Relaxed structures: amorphous Ga60Sn31In9 oxide

A learned potential made each cell by melting and quenching, and DFT then relaxed it at 0 K.

A cell of the glass, with its volume free (Ga23In3O63Sn12), relaxed in r2SCAN+rVV10:
101
Lattice="10.7921 0 0 0 10.7921 0 0 0 10.7921" pbc="T T T"
Ga 5.434 6.615 0.026
Ga 8.586 7.868 0.025
O 6.953 1.818 0.141
O 2.059 8.92 0.255
O 10.384 8.394 0.44
O 4.854 9.531 0.539
O 10.097 5.309 0.898
O 2.213 0.639 0.957
O 7.208 4.414 0.981
O 2.352 5.717 1.023
Sn 0.55 10.136 0.98
O 0.827 3.023 1.226
In 3.792 2.057 1.582
O 4.8 6.872 1.749
O 10.031 0.705 1.765
Ga 0.874 4.921 1.828
O 8.184 7.094 1.753
Sn 7.264 2.387 2.002
Ga 4.851 8.713 2.207
Sn 8.564 5.162 2.261
O 9.039 3.165 2.403
O 5.423 2.912 2.484
Ga 3.028 6.556 2.543
Ga 10.685 2.371 2.672
O 6.481 9.307 2.726
O 0.595 9.704 2.97
O 1.14 6.558 3.06
O 7.703 0.779 3.166
O 3.331 8.334 3.236
Ga 7.614 7.949 3.285
O 2.728 2.206 3.443
O 0.523 4.011 3.513
O 3.408 4.971 3.464
Sn 9.502 10.584 3.465
O 4.64 0.291 3.62
O 7.365 4.406 3.877
In 5.347 4.638 3.953
O 9.291 5.957 4.044
O 6.363 6.855 4.07
Ga 1.937 9.187 4.079
Ga 6.347 10.668 4.141
O 8.857 8.934 4.222
O 10.477 1.324 4.302
Ga 2.182 3.808 4.325
Sn 0.276 6.419 4.873
Sn 3.688 1.312 5.058
O 4.886 3.039 5.28
O 0.969 8.247 5.393
O 2.432 10.417 5.41
Ga 8.286 5.078 5.475
O 6.259 9.317 5.501
O 1.709 5.186 5.635
O 6.996 0.918 5.711
O 4.692 5.829 5.848
Ga 0.478 1.443 5.94
O 2.079 2.502 5.864
Sn 5.929 7.372 5.94
O 7.819 3.522 6.442
Ga 6.193 2.484 6.459
O 9.982 6.039 6.549
Ga 3.069 5.885 6.647
O 7.499 6.361 6.616
O 4.623 0.922 6.805
O 10.594 2.887 6.894
O 0.254 10.787 7.002
O 2.913 7.674 7.114
Sn 1.639 9.338 7.094
Sn 6.937 10.303 7.178
O 8.492 9.011 7.537
Ga 1.544 3.33 7.64
Ga 8.902 7.181 7.597
Ga 8.942 2.74 7.721
O 5.732 8.172 7.738
O 8.418 0.984 7.992
O 2.887 4.633 7.996
O 5.783 2.726 8.325
Ga 4.097 8.258 8.448
O 2.409 1.866 8.512
O 0.355 8.625 8.482
Ga 4.358 1.396 8.584
O 3.099 9.822 8.628
In 9.708 10.319 8.761
O 5.883 10.587 8.823
O 8.6 3.879 9.192
O 0.505 3.592 9.284
O 9.139 6.66 9.385
O 1.086 6.041 9.57
Ga 10.148 5.044 9.796
O 3.838 7.044 9.807
O 0.278 0.446 10.049
Sn 6.715 3.555 9.951
Sn 2.986 5.159 9.966
O 5.209 4.929 10.073
Ga 0.921 7.779 10.054
Sn 1.446 2.111 10.327
O 4.257 1.077 10.397
O 6.706 7.814 10.378
Ga 6.481 9.766 10.355
O 8.328 9.751 10.436
Ga 3.308 10.261 10.54
O 3.062 3.325 10.761

A cell of the glass, with its volume free (Ga22In4O61Sn11), relaxed in r2SCAN+rVV10:
98
Lattice="10.6402 0 0 0 10.6402 0 0 0 10.6402" pbc="T T T"
Ga 0.14 3.171 0.242
O 4.363 4.158 0.153
O 0.698 8.881 0.15
Ga 2.299 10.323 0.226
O 8.234 10.317 0.262
Ga 7.387 7.437 0.371
O 9.152 6.854 0.454
O 3.36 1.37 0.569
Ga 4.523 8.251 0.593
O 10.124 1.417 0.681
O 2.233 5.184 0.926
O 9.617 4.403 0.99
Ga 2.899 3.201 1.107
Ga 5.439 5.103 1.34
O 6.95 4.15 1.355
O 5.833 6.997 1.443
Sn 4.959 1.088 1.757
O 5.551 9.699 1.756
O 1.237 2.956 1.903
Ga 9.685 5.957 2.026
O 3.151 8 1.958
O 1.739 10.4 2.056
O 7.864 8.325 2.219
Sn 7.852 10.379 2.223
O 6.913 1.496 2.358
Sn 0.394 1.263 2.542
O 4.272 2.866 2.503
Sn 2.473 6.197 2.576
O 4.378 5.439 2.837
O 9.758 10.292 2.81
Sn 7.848 3.353 2.877
O 0.432 6.797 2.908
Sn 6.1 8.239 3.265
Ga 2.935 9.359 3.266
O 9.504 2.406 3.401
O 8.568 5.272 3.369
O 3.921 0.321 3.469
Ga 4.629 4.003 4.058
In 10.21 8.791 4.14
O 7.008 9.976 4.12
O 2.026 5.141 4.183
O 6.46 3.587 4.348
O 4.395 8.259 4.297
O 1.132 1.38 4.421
O 1.646 8.778 4.533
Ga 2.965 1.339 4.692
O 6.699 7.112 4.779
Ga 0.483 5.896 4.892
Ga 8.174 6.012 5.064
O 3.608 2.936 5.247
O 9.677 7.108 5.163
In 10.339 2.466 5.539
O 4.662 5.312 5.527
O 10.059 4.536 5.728
O 9.296 9.955 5.689
Sn 7.505 0.277 5.842
O 8.292 2.115 5.779
Ga 5.004 7.099 5.784
O 2.994 0.028 6.102
O 5.822 1.356 6.141
Ga 6.853 3.236 6.191
Ga 2.251 8.907 6.302
In 2.951 4.661 6.423
O 7.622 5.014 6.481
O 1.382 6.146 6.538
O 3.631 7.916 6.936
Ga 4.481 0.495 7.075
O 1.323 3.418 7.09
O 0.135 1.169 7.22
Ga 9.976 10.153 7.411
O 5.904 7.061 7.479
O 0.827 8.88 7.453
Sn 0.125 5.011 7.699
O 7.974 0.256 7.817
O 5.43 9.834 7.938
O 6.313 3.591 7.953
Ga 6.614 5.473 8.005
O 3.592 1.636 8.206
O 3.709 4.563 8.346
Sn 1.624 1.901 8.389
O 9.501 6.424 8.439
Ga 4.713 8.123 8.514
O 9.475 9.274 8.976
O 9.843 3.83 9.119
Sn 0.246 7.795 9.15
In 4.892 2.892 9.244
O 1.302 6.084 9.185
Sn 6.838 10.411 9.382
O 1.147 0.38 9.562
Ga 2.989 5.467 9.795
O 7.124 5.753 9.787
O 1.753 3.194 9.936
O 4.16 6.93 9.893
Ga 8.894 5.224 9.988
O 6.333 8.545 9.965
O 3.71 9.458 10.1
O 5.891 1.278 10.298
Ga 10.121 10.356 10.434

A cell of the glass, with its volume free (Ga23In3O63Sn12), relaxed in r2SCAN+rVV10:
101
Lattice="10.7069 0 0 0 10.7069 0 0 0 10.7069" pbc="T T T"
O 5.048 1.659 0.191
O 6.902 3.969 0.232
O 9.798 10.165 0.274
Ga 3.705 7.839 0.377
Sn 2.957 1.642 0.496
O 9.78 4.939 0.478
O 4.156 6.048 0.573
O 3.525 10.325 0.723
Ga 8.333 0.308 0.967
O 8.571 2.141 1.019
O 3.257 3.542 1.095
Ga 0.039 8.526 1.134
Sn 10.337 3.12 1.246
O 7.146 6.279 1.402
O 8.967 7.971 1.357
O 6.764 10.113 1.464
O 2.714 8.11 1.934
Ga 7.41 3.304 2.034
Sn 9.313 6.085 2.146
In 5.182 5.756 2.337
O 0.415 6.913 2.346
Sn 7.23 8.313 2.342
O 0.831 9.801 2.295
O 2.597 1.398 2.431
Ga 2.683 10.069 2.393
O 0.837 4.178 2.533
O 5.229 7.897 2.525
O 8.968 4.204 2.821
Ga 2.57 3.482 2.852
O 5.864 3.925 2.934
O 10.476 1.916 2.97
O 8.788 10.401 2.96
Ga 2.036 6.881 3.263
Ga 10.529 0.147 3.378
O 3.237 5.267 3.404
O 7.512 2.188 3.604
O 8.285 6.995 3.674
O 6.657 9.278 4.107
O 3.168 9.788 4.181
Sn 10.624 3.448 4.287
Sn 7.472 0.369 4.375
Sn 4.811 8.497 4.489
O 1.912 2.994 4.561
Ga 6.149 3.137 4.658
O 5.725 6.541 4.681
O 3.195 7.292 4.819
O 0.718 7.7 4.877
O 5.763 1.237 5.078
Ga 7.512 6.21 5.142
O 0.397 10.599 5.129
Ga 4.109 5.674 5.314
Ga 1.708 9.211 5.297
O 10.117 5.012 5.41
O 4.546 3.817 5.523
O 7.309 4.406 5.537
O 9.7 2.441 5.769
Ga 3.003 2.86 6.04
O 8.356 0.022 6.123
Ga 10.503 6.676 6.075
O 5.063 9.252 6.345
Ga 10.099 0.781 6.52
O 3.426 1.124 6.516
O 8.621 6.93 6.512
Ga 5.127 0.415 6.64
In 8.794 3.936 6.978
O 4.492 6.216 7.055
O 2.141 9.23 7.086
O 2.121 3.902 7.184
O 0.895 1.254 7.638
O 6.274 1.419 7.736
O 0.507 6.538 7.787
Ga 7.631 0.138 8.03
Ga 5.522 5.046 7.988
Sn 2.613 0.235 8.14
O 7.066 3.941 8.209
Ga 8.566 7.874 8.179
O 10.086 9.021 8.201
O 9.26 0.977 8.309
In 5.058 8.12 8.258
O 7.164 9.059 8.277
O 10.095 4.029 8.576
Sn 1.166 3.086 8.688
Sn 1.297 8.158 8.661
O 4.489 10.317 8.66
O 6.206 6.435 8.987
O 2.867 1.927 9.235
O 4.61 3.936 9.171
O 3.15 7.71 9.276
Ga 10.373 10.605 9.314
O 8.795 6.473 9.372
Sn 6.234 2.609 9.536
Ga 10.564 5.708 9.582
O 1.45 10.064 9.559
O 1.605 4.764 9.815
O 7.212 0.658 9.961
Ga 3.358 4.723 10.347
Ga 7.316 5.747 10.295
O 0.539 7.444 10.384
O 5.377 8.449 10.487
O 0.762 2.144 10.635
Sn 5.454 10.399 10.582

A cell of the glass, with its volume free (Ga22In4O61Sn11), relaxed in r2SCAN+rVV10:
98
Lattice="10.5787 0 0 0 10.5787 0 0 0 10.5787" pbc="T T T"
O 7.143 0.137 0.165
Ga 5.12 6.788 0.185
Ga 1.944 4.02 0.264
O 8.85 8.293 0.325
O 5.997 3.739 0.408
O 1.013 9.026 0.394
Ga 2.947 8.723 0.473
Ga 6.479 1.9 0.641
O 4.669 1.363 0.656
O 8.65 4.693 0.845
O 3.255 6.929 0.985
Ga 9.363 2.641 1.154
O 9.725 0.722 1.319
In 8.334 6.628 1.618
Sn 8.379 9.788 1.636
O 5.392 5.83 1.831
O 2.448 4.441 1.96
O 7.573 2.429 2.128
O 7.002 8.248 2.091
In 0.862 10.325 2.117
Ga 3.802 0.705 2.151
Ga 6.308 4.195 2.211
O 2.931 9.613 2.171
O 2.114 1.543 2.289
Ga 3.7 6.147 2.598
O 9.906 8.912 2.654
O 10.277 3.143 2.785
O 9.831 6.196 3.057
O 5.231 0.284 3.196
O 5.351 3.075 3.313
Sn 1.678 3.195 3.337
O 7.501 5.123 3.384
O 7.737 10.371 3.479
O 4.447 7.844 3.628
Sn 6.074 9.082 3.665
Ga 10.444 7.715 3.905
In 6.824 1.606 3.99
Sn 9.408 4.452 4.056
O 3.487 5.277 4.215
O 1.632 7.128 4.211
O 1.158 9.624 4.223
Sn 2.936 8.686 4.597
O 0.803 4.405 4.777
O 2.769 2.559 4.884
O 7.039 7.765 4.916
O 8.403 2.892 5.133
In 4.511 3.683 5.093
Ga 7.125 5.967 5.061
O 3.474 10.361 5.395
O 0.507 1.406 5.611
O 6.212 10.063 5.642
O 8.844 5.534 5.667
Sn 2.135 5.74 5.673
O 9.782 8.147 5.678
O 5.686 2.057 5.936
O 6.124 4.752 5.933
Sn 0.214 10.006 5.911
O 8.933 0.045 6.158
O 3.272 7.363 6.262
Sn 7.725 9.032 6.427
Ga 9.529 2.034 6.451
Ga 1.899 2.39 6.551
Sn 4.719 0.382 6.78
Ga 6.893 3.24 6.816
O 3.222 4.366 6.859
Ga 9.536 6.554 7.049
O 0.81 6.109 7.125
O 1.462 9.565 7.307
O 0.355 3.078 7.421
O 7.781 7.297 7.468
O 3.2 1.572 7.577
O 8.101 2.09 7.626
O 4.95 9.157 7.856
Ga 3.854 7.722 7.97
O 6.046 3.895 8.379
Ga 4.249 4.475 8.447
O 8.988 4.923 8.491
O 7.572 9.645 8.519
O 10.045 7.705 8.603
O 5.419 0.949 8.712
O 10.093 0.513 8.756
Ga 1.076 6.846 8.873
Ga 10.502 3.958 8.972
O 4.447 6.235 8.984
Ga 8.337 0.852 9.089
O 2.427 8.043 9.134
Sn 1.011 9.927 9.196
Ga 8.226 7.849 9.253
Ga 3.753 1.561 9.51
Ga 5.827 9.846 9.474
O 3.3 3.402 9.68
O 1.157 5.245 9.681
Sn 7.464 4.485 9.779
O 2.686 0.128 9.971
O 8.16 2.44 10.148
O 6.985 6.512 10.132
O 0.341 3.019 10.562
O 4.884 8.677 10.558

A cell of the glass, with its volume free (Ga23In3O63Sn12), relaxed in r2SCAN+rVV10:
101
Lattice="10.7115 0 0 0 10.7115 0 0 0 10.7115" pbc="T T T"
O 1.103 2.481 0.128
O 8.24 10.364 0.094
Ga 9.944 0.444 0.19
O 8.474 7.338 0.552
Ga 5.191 9.161 0.55
Sn 7.248 1.332 0.743
Ga 4.735 5.947 0.692
Ga 2.004 9.539 0.945
O 3.087 1.267 1.031
O 9.128 2.046 0.984
Ga 1.217 6.43 1.08
O 5.834 7.486 1.146
O 5.674 0.165 1.183
O 0.065 4.967 1.199
O 2.918 5.812 1.402
O 0.648 0.054 1.473
O 0.926 8.168 1.618
O 3.673 9.186 1.685
Ga 1.408 1.794 1.801
O 6.14 2.671 1.835
O 7.981 5.139 1.929
Ga 4.575 1.676 2.102
O 5.034 5.105 2.339
Sn 7.54 7.358 2.433
O 8.363 9.155 2.432
Ga 9.722 5.191 2.666
O 3.284 3.064 2.98
In 10.396 8.949 3.127
Sn 6.615 4.295 3.205
Sn 3.234 5.078 3.291
O 9.593 6.954 3.373
Ga 4.418 9.586 3.363
O 0.961 2.104 3.532
O 4.074 0.661 3.602
O 6.042 8.737 3.628
O 9.585 0.124 3.75
O 1.592 5.984 3.8
O 6.743 0.815 3.862
Ga 7.756 10.04 3.946
O 6.805 6.257 4.009
Ga 2.692 1.718 4.289
O 7.972 3.264 4.307
O 10.215 4.609 4.304
O 3.701 8.407 4.587
O 5.413 3.458 4.75
Ga 5.406 7.314 4.843
O 0.717 8.357 4.931
O 1.725 0.135 4.999
O 4.245 5.776 4.963
Sn 10.646 1.052 5.053
Sn 0.139 6.425 5.184
O 8.302 8.937 5.295
Sn 6.652 2.031 5.411
Ga 9.13 3.894 5.691
O 2.902 2.481 5.916
Sn 2.405 9.085 5.931
O 10.69 2.814 6.069
Ga 4.432 4.335 6.212
O 9.328 5.586 6.458
O 5.941 7.961 6.545
O 6.706 0.451 6.668
Ga 7.274 9.277 6.7
O 9.739 0.474 6.788
O 7.934 2.827 6.848
O 3.824 10.377 6.79
O 2.738 4.649 6.998
Ga 1.421 3.322 7.101
O 5.119 2.688 7.232
O 0.823 6.749 7.225
Ga 3.68 1.424 7.287
O 1.258 9.697 7.463
O 5.424 5.218 7.64
O 3.317 7.98 7.639
Sn 8.1 1.137 8.04
Ga 0.311 0.503 8.168
O 1.752 1.762 8.176
Ga 10.01 5.845 8.177
Sn 5.238 7.225 8.295
O 7.91 9.8 8.35
O 0.574 4.326 8.547
Ga 3.679 9.744 8.62
In 2.488 5.457 8.849
O 9.666 7.633 8.807
Sn 0.853 8.282 8.81
Sn 5.582 3.646 8.993
O 3.952 0.884 9.106
O 7.078 7.196 9.089
O 9.72 1.647 9.167
O 8.847 4.875 9.386
O 5.209 9.057 9.425
O 6.864 2.087 9.532
O 10.66 10.02 9.603
O 3.659 3.635 9.664
Ga 8.31 8.6 9.746
O 4.074 6.472 9.753
O 1.2 6.645 9.943
O 2.391 9.222 9.903
Ga 2.751 2.023 9.985
In 10.134 3.545 10.29
Ga 7.683 5.915 10.345
O 6.149 4.848 10.509
